Relaxed structures: Im-3m Nb(100) on Cmc21 Si2N2O(010)

4 cells of Nb(100) on 1 of Si2N2O(010), with [01-1] along [001]; the film is strained by +4.1% and −4.8% in the plane and +0.9% along its normal. The learned potential PET-MAD placed the film on the substrate, for up to three pairs of terminations. DFT then relaxed up to 6 Å on each side of the interface, with the rest of the substrate held and the rest of the film rigid, and the same atoms of each slab alone.

The interface (N28Nb28O14Si28), relaxed in r2SCAN+rVV10:
98
Lattice="4.8488 0 0 0 8.8743 0 0 0 43.2" pbc="T T F"
N 3.146 2.575 6.842
O 0.42 4.437 6.826
N 3.148 6.303 6.837
Si 4.65 2.983 7.198
Si 4.651 5.891 7.197
O 2.526 0.001 7.734
Si 2.441 1.605 8.005
Si 2.442 7.27 8.004
N 0.771 2.058 8.222
N 0.772 6.817 8.22
N 3.169 1.896 9.589
N 3.17 6.978 9.589
Si 4.847 1.571 9.717
Si 4.848 7.303 9.714
O 0.305 0 9.959
O 2.665 4.436 10.459
Si 2.427 2.857 10.802
Si 2.427 6.016 10.803
N 0.75 2.496 10.959
N 0.751 6.38 10.959
N 3.174 2.507 12.32
N 3.174 6.367 12.32
Si 4.848 2.869 12.467
Si 4.848 6.005 12.467
O 0.255 4.437 12.808
O 2.679 0 13.212
Si 2.423 1.568 13.552
Si 2.423 7.306 13.552
N 0.749 1.93 13.7
N 0.749 6.944 13.7
N 3.174 1.93 15.065
N 3.174 6.944 15.065
Si 4.848 1.568 15.212
Si 4.848 7.306 15.212
O 0.255 0 15.553
O 2.679 4.437 15.956
Si 2.423 2.869 16.297
Si 2.423 6.005 16.297
N 0.749 2.507 16.444
N 0.749 6.367 16.444
N 3.174 2.507 17.809
N 3.174 6.367 17.809
Si 4.848 2.869 17.957
Si 4.848 6.005 17.957
O 0.255 4.437 18.297
O 2.679 0 18.701
Si 2.423 1.568 19.041
Si 2.423 7.306 19.041
N 0.749 1.93 19.189
N 0.749 6.944 19.189
N 3.168 1.962 20.548
N 3.185 6.913 20.542
Si 4.834 1.563 20.689
Si 0.002 7.304 20.707
O 0.218 0 21.015
O 2.625 4.444 21.579
Si 2.397 2.849 21.81
Si 2.436 6.048 21.825
N 0.741 2.44 21.945
N 0.779 6.456 21.988
N 3.158 2.375 23.3
N 3.225 6.527 23.293
Si 4.807 2.832 23.426
Si 0.009 6.014 23.475
O 0.055 4.42 23.561
O 2.1 8.861 24.421
Si 2.359 1.657 24.653
Si 2.452 7.221 24.687
N 0.743 2.24 24.817
N 0.864 6.488 24.911
Nb 1.956 5.074 26.483
Nb 4.506 2.335 26.574
Nb 4.357 6.879 26.588
Nb 2.323 0.16 26.744
Nb 4.556 4.702 28.227
Nb 4.629 0.243 28.34
Nb 2.177 2.518 28.288
Nb 2.106 6.913 28.433
Nb 4.604 2.489 29.907
Nb 2.165 0.288 29.997
Nb 2.184 4.677 29.95
Nb 4.582 6.905 29.996
Nb 4.606 0.255 31.63
Nb 2.182 2.474 31.63
Nb 4.606 4.692 31.63
Nb 2.182 6.911 31.63
Nb 2.182 0.256 33.306
Nb 4.607 2.475 33.306
Nb 2.182 4.693 33.306
Nb 4.607 6.912 33.306
Nb 4.605 0.253 34.972
Nb 2.18 2.471 34.972
Nb 4.605 4.69 34.972
Nb 2.18 6.908 34.972
Nb 2.18 0.249 36.462
Nb 4.605 2.467 36.462
Nb 2.18 4.686 36.462
Nb 4.605 6.905 36.462

The strained slab of Im-3m Nb(100) alone (Nb28), relaxed in r2SCAN+rVV10:
28
Lattice="4.8488 0 0 0 8.8743 0 0 0 23.04" pbc="T T F"
Nb 2.115 0.212 6.699
Nb 4.54 2.431 6.699
Nb 2.115 4.65 6.699
Nb 4.54 6.868 6.699
Nb 4.539 0.214 8.203
Nb 2.115 2.433 8.203
Nb 4.539 4.651 8.203
Nb 2.115 6.87 8.203
Nb 2.114 0.214 9.85
Nb 4.538 2.433 9.85
Nb 2.114 4.651 9.85
Nb 4.538 6.87 9.85
Nb 4.539 0.215 11.517
Nb 2.115 2.433 11.517
Nb 4.539 4.652 11.517
Nb 2.115 6.87 11.517
Nb 2.115 0.216 13.194
Nb 4.54 2.434 13.194
Nb 2.115 4.653 13.194
Nb 4.54 6.872 13.194
Nb 4.538 0.212 14.859
Nb 2.113 2.431 14.859
Nb 4.538 4.649 14.859
Nb 2.113 6.868 14.859
Nb 2.113 0.209 16.349
Nb 4.538 2.427 16.349
Nb 2.113 4.646 16.349
Nb 4.538 6.864 16.349

The interface (N28Nb28O14Si28), relaxed in r2SCAN+rVV10:
98
Lattice="4.8488 0 0 0 8.8743 0 0 0 43.2" pbc="T T F"
O 2.941 0.002 6.55
N 0.738 1.727 7.093
N 0.739 7.149 7.094
Si 2.283 1.341 7.223
Si 2.285 7.535 7.22
N 3.2 1.956 8.467
N 3.2 6.92 8.465
Si 0.031 1.547 8.601
Si 0.031 7.331 8.601
O 0.117 0.002 9.161
O 2.716 4.438 9.354
Si 2.417 2.892 9.707
Si 2.416 5.984 9.707
N 0.75 2.534 9.835
N 0.75 6.344 9.835
N 3.174 2.513 11.205
N 3.175 6.363 11.204
Si 0 2.872 11.349
Si 0 6.002 11.35
O 0.246 4.437 11.706
O 2.679 0 12.09
Si 2.423 1.568 12.431
Si 2.423 7.306 12.431
N 0.749 1.93 12.578
N 0.749 6.944 12.578
N 3.174 1.93 13.943
N 3.174 6.944 13.943
Si 4.848 1.568 14.091
Si 4.848 7.306 14.091
O 0.255 0 14.431
O 2.679 4.437 14.835
Si 2.423 2.869 15.175
Si 2.423 6.005 15.175
N 0.749 2.507 15.323
N 0.749 6.367 15.323
N 3.174 2.507 16.688
N 3.174 6.367 16.688
Si 4.848 2.869 16.835
Si 4.848 6.005 16.835
O 0.255 4.437 17.176
O 2.679 0 17.579
Si 2.423 1.568 17.92
Si 2.423 7.306 17.92
N 0.749 1.93 18.067
N 0.749 6.944 18.067
N 3.174 1.93 19.432
N 3.174 6.944 19.432
Si 4.848 1.568 19.58
Si 4.848 7.306 19.58
O 0.257 0 19.925
O 2.695 4.437 20.352
Si 2.429 2.866 20.673
Si 2.429 6.009 20.673
N 0.752 2.515 20.806
N 0.751 6.36 20.806
N 3.182 2.479 22.18
N 3.182 6.396 22.18
Si 0.001 2.867 22.317
Si 0 6.008 22.317
O 0.227 4.437 22.669
O 2.66 0.001 23.221
Si 2.439 1.597 23.463
Si 2.439 7.279 23.462
N 0.763 1.968 23.561
N 0.762 6.908 23.56
N 3.19 2.055 24.959
N 3.19 6.821 24.959
Si 0.028 1.739 25.123
Si 0.028 7.137 25.122
O 0.156 0.001 25.274
Nb 0.165 4.443 26.681
Nb 2.276 2.279 26.799
Nb 2.275 6.601 26.799
Nb 4.638 0.002 27.336
Nb 4.679 2.323 28.504
Nb 2.305 4.44 28.491
Nb 4.679 6.558 28.507
Nb 2.21 0.003 28.629
Nb 2.229 2.268 30.205
Nb 4.673 4.44 30.205
Nb 2.228 6.612 30.206
Nb 4.663 0.003 30.256
Nb 2.231 0.003 31.863
Nb 4.656 2.222 31.863
Nb 2.231 4.44 31.863
Nb 4.656 6.659 31.863
Nb 4.656 0.004 33.54
Nb 2.232 2.223 33.54
Nb 4.656 4.441 33.54
Nb 2.232 6.66 33.54
Nb 2.23 0.001 35.205
Nb 4.654 2.219 35.205
Nb 2.23 4.438 35.205
Nb 4.654 6.656 35.205
Nb 2.23 2.216 36.695
Nb 4.654 4.434 36.695
Nb 2.23 6.653 36.695
Nb 4.654 8.871 36.695
